Relaxed structures from a DFT study of Sn on Si's site next to interstitial N in Si (Fd-3m)

They can include metastable forms, forms that only their symmetry keeps from distorting, and reference structures, such as a clean host or a free molecule. Many lattices were held, and may come from another functional. Learned potentials proposed many of the starting structures, and made any amorphous part.

A supercell with the defect (1 N, 63 Si and 1 Sn atoms, charge -1), relaxed in r2SCAN:
65
Lattice="10.8884 0 0 0 0 10.8885 0 -10.8885 0" pbc="T T T"
Si 3.424 -7.587 0.642
Si 0.741 -10.226 0.661
Si 8.854 -7.477 0.671
Si 0.693 -4.755 0.664
Si 8.924 -1.951 0.742
Si 6.023 -4.851 0.77
Si 6.244 -10.164 0.864
Si 3.349 -2.089 0.865
Si 10.248 -8.844 1.992
Si 2.062 -6.166 1.973
Si 10.213 -3.412 2.036
Si 4.785 -8.825 2.095
Si 7.484 -6.14 2.054
Si 4.749 -3.455 2.121
Si 1.973 -0.712 2.134
Si 7.582 -0.67 2.141
Si 3.388 -10.207 3.414
Si 8.904 -10.166 3.43
Si 0.685 -7.476 3.376
Si 6.111 -7.451 3.444
Si 3.365 -4.815 3.403
Si 8.841 -4.762 3.401
Si 6.137 -2.046 3.419
Si 0.608 -2.058 3.452
Si 7.517 -8.799 4.731
Si 1.992 -3.455 4.719
Si 2.033 -8.828 4.759
Si 4.748 -6.103 4.781
Si 10.212 -6.122 4.755
Si 7.491 -3.404 4.775
Si 4.763 -0.672 4.757
Si 10.183 -0.666 4.798
Si 3.347 -2.091 6.022
Si 0.649 -10.185 6.109
Si 6.157 -10.156 6.052
Si 8.855 -7.485 6.125
Si 3.375 -7.45 6.122
Si 0.681 -4.783 6.141
Si 6.125 -4.769 6.125
Si 8.837 -2.041 6.141
Si 4.803 -8.779 7.394
Si 4.698 -3.416 7.391
Si 2.001 -0.709 7.362
Si 7.493 -0.619 7.419
Si 10.208 -8.828 7.504
Si 2.015 -6.139 7.531
Si 7.493 -6.134 7.478
Si 10.227 -3.394 7.478
Si 3.517 -10.318 8.564
Si 5.832 -1.771 8.575
Si 8.859 -4.761 8.795
Si 0.697 -2.022 8.839
Si 8.835 -10.202 8.85
Si 0.712 -7.56 8.914
Si 6.121 -7.488 8.857
Si 3.4 -4.75 8.856
N 4.672 -0.62 9.154
Si 2.238 -9.067 10.149
Si 7.481 -8.852 10.226
Si 4.731 -6.152 10.213
Si 10.213 -6.11 10.19
Si 2.071 -3.36 10.224
Sn 7.284 -3.227 10.16
Si 10.235 -0.645 10.197
Si 4.389 -0.238 10.839

A supercell with the defect (1 N, 63 Si and 1 Sn atoms, charge -1), relaxed in HSE06:
65
Lattice="10.8884 0 0 0 0 10.8885 0 -10.8885 0" pbc="T T T"
Si 3.428 -7.59 0.642
Si 0.745 -10.232 0.661
Si 8.854 -7.477 0.671
Si 0.693 -4.756 0.663
Si 8.925 -1.952 0.74
Si 6.024 -4.851 0.768
Si 6.247 -10.167 0.867
Si 3.353 -2.092 0.864
Si 10.251 -8.845 1.989
Si 2.063 -6.167 1.97
Si 10.214 -3.412 2.036
Si 4.791 -8.823 2.096
Si 7.485 -6.141 2.054
Si 4.75 -3.457 2.122
Si 1.974 -0.719 2.133
Si 7.584 -0.672 2.142
Si 3.391 -10.209 3.408
Si 8.906 -10.166 3.429
Si 0.686 -7.477 3.374
Si 6.112 -7.448 3.448
Si 3.365 -4.816 3.401
Si 8.841 -4.762 3.401
Si 6.138 -2.048 3.418
Si 0.607 -2.059 3.455
Si 7.521 -8.798 4.729
Si 1.991 -3.459 4.717
Si 2.036 -8.829 4.754
Si 4.749 -6.099 4.783
Si 10.213 -6.123 4.754
Si 7.491 -3.404 4.776
Si 4.764 -0.673 4.754
Si 10.181 -0.667 4.8
Si 6.16 -10.156 6.048
Si 3.346 -2.093 6.017
Si 0.646 -10.183 6.105
Si 8.856 -7.484 6.126
Si 3.374 -7.447 6.118
Si 0.68 -4.785 6.141
Si 6.124 -4.763 6.131
Si 8.833 -2.04 6.144
Si 4.806 -8.775 7.385
Si 4.696 -3.408 7.398
Si 1.995 -0.713 7.352
Si 7.485 -0.618 7.424
Si 10.211 -8.825 7.505
Si 2.013 -6.142 7.532
Si 7.491 -6.134 7.478
Si 10.226 -3.395 7.477
Si 3.516 -10.32 8.539
Si 5.817 -1.754 8.59
Si 8.835 -10.201 8.849
Si 8.857 -4.761 8.796
Si 0.697 -2.024 8.838
Si 0.722 -7.57 8.922
Si 6.121 -7.49 8.856
Si 3.397 -4.752 8.854
N 4.662 -0.6 9.17
Si 2.259 -9.087 10.158
Si 7.481 -8.853 10.227
Si 4.731 -6.152 10.211
Si 10.217 -6.114 10.188
Si 2.071 -3.36 10.223
Sn 7.281 -3.223 10.16
Si 10.236 -0.645 10.195
Si 4.367 -0.215 10.855

A supercell with the defect (1 N, 63 Si and 1 Sn atoms, charge -1), relaxed in PBEsol:
65
Lattice="10.8884 0 0 0 0 10.8885 0 -10.8885 0" pbc="T T T"
Si 3.431 -7.598 0.643
Si 0.745 -10.235 0.669
Si 8.86 -7.475 0.668
Si 0.698 -4.754 0.66
Si 8.925 -1.958 0.734
Si 6.027 -4.856 0.773
Si 6.262 -10.166 0.865
Si 3.349 -2.087 0.863
Si 10.252 -8.843 1.986
Si 2.068 -6.169 1.962
Si 10.211 -3.419 2.032
Si 4.793 -8.83 2.095
Si 7.49 -6.145 2.056
Si 4.755 -3.451 2.118
Si 1.967 -0.724 2.146
Si 7.589 -0.68 2.144
Si 3.389 -10.21 3.409
Si 8.904 -10.159 3.426
Si 0.686 -7.472 3.371
Si 6.107 -7.446 3.449
Si 3.362 -4.813 3.393
Si 8.84 -4.762 3.403
Si 6.134 -2.043 3.42
Si 0.592 -2.065 3.461
Si 7.518 -8.793 4.729
Si 1.984 -3.467 4.714
Si 2.035 -8.826 4.751
Si 4.747 -6.09 4.781
Si 10.214 -6.122 4.756
Si 7.489 -3.402 4.775
Si 4.762 -0.669 4.76
Si 10.169 -0.664 4.801
Si 3.346 -2.102 6.009
Si 0.643 -10.181 6.097
Si 6.162 -10.156 6.051
Si 8.861 -7.487 6.127
Si 3.369 -7.44 6.114
Si 0.683 -4.791 6.15
Si 6.128 -4.764 6.132
Si 8.83 -2.044 6.148
Si 1.988 -0.72 7.338
Si 4.812 -8.76 7.378
Si 4.693 -3.413 7.397
Si 7.489 -0.618 7.43
Si 10.216 -8.827 7.506
Si 2.01 -6.15 7.544
Si 7.498 -6.134 7.48
Si 10.227 -3.395 7.477
Si 3.511 -10.316 8.51
Si 5.812 -1.754 8.588
Si 8.839 -10.2 8.849
Si 8.86 -4.758 8.801
Si 0.695 -2.02 8.837
Si 0.732 -7.592 8.938
Si 6.121 -7.484 8.86
Si 3.396 -4.752 8.858
N 4.657 -0.589 9.172
Si 2.276 -9.112 10.169
Si 7.486 -8.847 10.222
Si 4.729 -6.15 10.215
Si 10.225 -6.114 10.186
Si 2.071 -3.355 10.22
Sn 7.27 -3.224 10.155
Si 10.235 -0.644 10.195
Si 4.354 -0.188 10.863

A supercell with the defect (1 N, 63 Si and 1 Sn atoms, charge -1), relaxed in RPBE:
65
Lattice="10.8884 0 0 0 0 10.8885 0 -10.8885 0" pbc="T T T"
Si 3.43 -7.592 0.646
Si 0.744 -10.234 0.667
Si 8.858 -7.475 0.667
Si 0.696 -4.755 0.659
Si 8.93 -1.954 0.739
Si 6.022 -4.859 0.775
Si 6.256 -10.166 0.866
Si 3.35 -2.089 0.864
Si 10.25 -8.843 1.986
Si 2.065 -6.166 1.965
Si 10.214 -3.419 2.034
Si 4.792 -8.827 2.098
Si 7.489 -6.145 2.056
Si 4.753 -3.452 2.12
Si 1.968 -0.722 2.142
Si 7.586 -0.679 2.142
Si 3.389 -10.209 3.409
Si 8.905 -10.161 3.424
Si 0.686 -7.473 3.371
Si 6.111 -7.448 3.45
Si 3.362 -4.814 3.396
Si 8.841 -4.763 3.402
Si 6.136 -2.045 3.42
Si 0.599 -2.065 3.46
Si 7.522 -8.796 4.729
Si 1.986 -3.466 4.718
Si 2.035 -8.826 4.752
Si 4.749 -6.092 4.78
Si 10.214 -6.123 4.755
Si 7.49 -3.403 4.775
Si 4.762 -0.671 4.758
Si 10.173 -0.666 4.797
Si 6.161 -10.156 6.049
Si 3.345 -2.098 6.012
Si 0.641 -10.179 6.097
Si 8.86 -7.486 6.128
Si 3.37 -7.439 6.114
Si 0.681 -4.79 6.148
Si 6.127 -4.764 6.131
Si 8.832 -2.042 6.146
Si 1.986 -0.716 7.34
Si 4.81 -8.763 7.378
Si 4.695 -3.412 7.397
Si 7.49 -0.617 7.426
Si 10.215 -8.825 7.508
Si 2.01 -6.148 7.542
Si 7.495 -6.135 7.479
Si 10.226 -3.395 7.478
Si 3.505 -10.31 8.517
Si 5.817 -1.754 8.585
Si 8.838 -10.2 8.849
Si 8.864 -4.766 8.797
Si 0.697 -2.021 8.837
Si 0.734 -7.589 8.936
Si 6.121 -7.486 8.858
Si 3.397 -4.752 8.856
N 4.656 -0.59 9.171
Si 2.274 -9.105 10.172
Si 7.483 -8.85 10.224
Si 4.729 -6.152 10.213
Si 10.225 -6.119 10.184
Si 2.072 -3.357 10.221
Sn 7.276 -3.227 10.157
Si 10.236 -0.644 10.195
Si 4.347 -0.187 10.867
